Relaxed crystal structures

TaOs2Be (Fm-3m), relaxed in r2SCAN:
{"group": "Fm-3m", "cell": {"a": 6.061}, "sites": [["Ta", "4a", 0, 0, 0], ["Be", "4b", 0.5, 0.5, 0.5], ["Os", "8c", 0.25, 0.25, 0.25]]}

TaOsIrBe (F-43m), relaxed in r2SCAN:
{"group": "F-43m", "cell": {"a": 6.061}, "sites": [["Ta", "4a", 0, 0, 0], ["Be", "4b", 0.5, 0.5, 0.5], ["Os", "4c", 0.25, 0.25, 0.25], ["Ir", "4d", 0.75, 0.75, 0.75]]}

Ta2Co3OsBe2 (Pn-3m), relaxed in r2SCAN:
{"group": "Pn-3m", "origin": 1, "cell": {"a": 5.842}, "sites": [["Os", "2a", 0, 0, 0], ["Ta", "4b", 0.25, 0.25, 0.25], ["Be", "4c", 0.75, 0.75, 0.75], ["Co", "6d", 0, 0.5, 0.5]]}

Ta3V2Os3 (Pmm2), relaxed in r2SCAN:
{"group": "Pmm2", "cell": {"a": 5.044, "b": 4.895, "c": 5.006}, "sites": [["Os", "1a", 0, 0, 0], ["Os", "1d", 0.5, 0.5, 0.487], ["Ta", "2e", 0.2512, 0, 0.4974], ["V", "2h", 0.5, 0.2481, -0.0038], ["Ta", "1b", 0, 0.5, 0.2314], ["Os", "1b", 0, 0.5, 0.7323]]}

Ta3V2OsIr2 (Pmm2), relaxed in r2SCAN:
{"group": "Pmm2", "cell": {"a": 5.049, "b": 4.89, "c": 5.009}, "sites": [["Ir", "1a", 0, 0, 0.006], ["Ir", "1d", 0.5, 0.5, 0.4693], ["Ta", "2e", 0.2513, 0, 0.5027], ["V", "2h", 0.5, 0.2455, -0.0179], ["Ta", "1b", 0, 0.5, 0.2237], ["Os", "1b", 0, 0.5, 0.7242]]}

Ta3V2Os3 (C2), relaxed in r2SCAN:
{"group": "C2", "cell": {"a": 6.999, "b": 6.996, "c": 5.02, "beta": 90.23}, "sites": [["Ta", "2a", 0, 0, 0], ["Ta", "4c", 0.1262, 0.3766, 0.2524], ["V", "4c", 0.122, 0.6256, 0.751], ["Os", "2b", 0, 0.9985, 0.5], ["Os", "4c", 0.2458, 0.7518, 0.2443]]}

Ta2V3Os3 (Pm), relaxed in r2SCAN:
{"group": "Pm", "cell": {"a": 4.905, "b": 4.854, "c": 4.985, "beta": 90.11}, "sites": [["Ta", "1a", 0, 0, 0], ["Ta", "1b", 0.2525, 0.5, 0.7409], ["V", "1a", 0.5039, 0, 0.9965], ["V", "2c", 0.7497, 0.2472, 0.4978], ["Os", "1a", 0.2572, 0, 0.5005], ["Os", "1b", 0.2543, 0.5, 0.2418], ["Os", "1b", 0.7456, 0.5, 0.993]]}

Ta2V2CrOs3 (Pm), relaxed in r2SCAN:
{"group": "Pm", "cell": {"a": 4.888, "b": 4.843, "c": 4.98, "beta": 89.92}, "sites": [["Ta", "1a", 0, 0, 0], ["Ta", "1b", 0.2561, 0.5, 0.7428], ["Cr", "1a", 0.5034, 0, 1.002], ["V", "2c", 0.751, 0.2486, 0.4982], ["Os", "1a", 0.256, 0, 0.498], ["Os", "1b", 0.2589, 0.5, 0.2445], ["Os", "1b", 0.7485, 0.5, 0.9946]]}

Ta2V2CrOs3 (Pm), no spin, relaxed in r2SCAN:
{"group": "Pm", "cell": {"a": 4.875, "b": 4.832, "c": 4.976, "beta": 90.1}, "sites": [["Ta", "1a", 0, 0, 0], ["Ta", "1b", 0.2526, 0.5, 0.7436], ["Cr", "1a", 0.5057, 0, 0.9959], ["V", "2c", 0.7506, 0.2476, 0.4958], ["Os", "1a", 0.259, 0, 0.4991], ["Os", "1b", 0.2542, 0.5, 0.2453], ["Os", "1b", 0.7435, 0.5, 0.9926]]}

Ta2V3Os2Si (Pm), relaxed in r2SCAN:
{"group": "Pm", "cell": {"a": 4.832, "b": 4.845, "c": 4.983, "beta": 89.91}, "sites": [["Ta", "1a", 0, 0, 0], ["Ta", "1b", 0.2502, 0.5, 0.73], ["V", "1a", 0.5035, 0, 1.0022], ["V", "2c", 0.7471, 0.2506, 0.4942], ["Os", "1a", 0.2561, 0, 0.4982], ["Os", "1b", 0.248, 0.5, 0.2281], ["Si", "1b", 0.7419, 0.5, 0.998]]}

Ta2V3CoOs2 (Pm), relaxed in r2SCAN:
{"group": "Pm", "cell": {"a": 4.829, "b": 4.806, "c": 4.959, "beta": 90.35}, "sites": [["Ta", "1a", 0, 0, 0], ["Ta", "1b", 0.2632, 0.5, 0.7473], ["V", "1a", 0.5064, 0, 1.0013], ["V", "2c", 0.756, 0.2486, 0.488], ["Os", "1a", 0.261, 0, 0.506], ["Os", "1b", 0.2606, 0.5, 0.2446], ["Co", "1b", 0.7523, 0.5, 0.9919]]}

Ta2V3Os3 (C2), no spin, relaxed in r2SCAN:
{"group": "C2", "cell": {"a": 6.967, "b": 6.959, "c": 9.794, "beta": 90.08}, "sites": [["Ta", "2a", 0, 0, 0], ["Ta", "2b", 0, 0.0096, 0.5], ["Ta", "4c", 0.1263, 0.3815, 0.1262], ["V", "4c", 0.0014, 0.0085, 0.2525], ["V", "4c", 0.1216, 0.3855, 0.624], ["V", "4c", 0.1279, 0.6325, 0.3763], ["Os", "4c", 0.1231, 0.6349, 0.8682], ["Os", "4c", 0.2454, 0.2518, 0.8642], ["Os", "4c", 0.2493, 0.7592, 0.6211]]}

Ta4V7Os2Ir3 (P1), relaxed in r2SCAN:
{"group": "P1", "cell": {"a": 9.803, "b": 4.884, "c": 4.934, "alpha": 89.93, "beta": 89.91, "gamma": 89.99}, "sites": [["Os", "1a", 0, 0, 0], ["Ir", "1a", 0.5082, -0.0003, -0.0145], ["Ir", "1a", 0.2659, 0.5047, 0.4824], ["Ir", "1a", 0.7505, 0.5016, 0.483], ["Ta", "1a", 0.1318, -0.0019, 0.4925], ["V", "1a", 0.3832, -0.0012, 0.4871], ["Ta", "1a", 0.6302, 0.0019, 0.4846], ["V", "1a", 0.878, 0.0016, 0.4895], ["Ta", "1a", 0.2582, 0.2534, -0.0156], ["V", "1a", 0.2579, 0.7556, -0.0159], ["V", "1a", 0.7571, 0.2513, -0.0188], ["V", "1a", 0.7573, 0.7528, -0.0184], ["Ta", "1a", 0.0014, 0.5018, 0.242], ["Os", "1a", 0.0023, 0.5028, 0.7413], ["V", "1a", 0.5075, 0.5033, 0.2331], ["V", "1a", 0.5073, 0.5032, 0.7369]]}
